Relaxed structures: P63/mmc V2AlC(10-10) on P42/mnm MnO2(100)

1 cell of V2AlC(10-10) on 3 of MnO2(100), with [1-210] along [001]; the film is strained by +0.4% and −0.6% in the plane and +0.4% along its normal. The learned potential PET-MAD placed the film on the substrate, for up to three pairs of terminations. DFT then relaxed up to 6 Å on each side of the interface, with the rest of the substrate held and the rest of the film rigid, and the same atoms of each slab alone.

The strained slab of P63/mmc V2AlC(10-10) alone (10 Al, 10 C and 20 V atoms), relaxed in r2SCAN+rVV10:
40
Lattice="2.8625 0 0 0 13.1423 0 0 0 25.92" pbc="T T F"
Al 2.848 11.286 6.435
V 1.417 0.262 7.327
V 1.417 9.167 7.327
C 2.848 1.516 7.844
C 2.848 7.914 7.845
V 1.416 2.512 8.79
V 1.417 6.918 8.79
Al 1.416 11.286 8.901
V 2.847 0.32 9.637
Al 2.848 4.715 9.55
V 2.847 9.11 9.637
C 1.416 1.461 10.466
C 1.416 7.97 10.466
V 2.847 2.569 11.305
V 2.848 6.862 11.306
Al 2.847 11.286 11.31
V 1.415 0.315 12.104
Al 1.416 4.716 12.101
V 1.416 9.116 12.104
C 2.846 1.43 12.961
C 2.847 8 12.961
V 1.416 2.553 13.805
V 1.417 6.88 13.807
Al 1.417 11.286 13.786
V 2.848 0.279 14.588
Al 2.847 4.713 14.6
V 2.847 9.153 14.587
C 1.417 1.386 15.431
C 1.417 8.045 15.432
V 2.849 2.542 16.269
V 2.85 6.887 16.267
Al 2.85 11.285 16.282
Al 1.416 4.714 17.021
V 1.419 0.309 17.078
V 1.419 9.114 17.082
C 2.85 1.304 18.02
C 2.851 8.118 18.021
V 1.421 2.538 18.535
V 1.422 6.884 18.534
Al 2.849 4.709 19.353
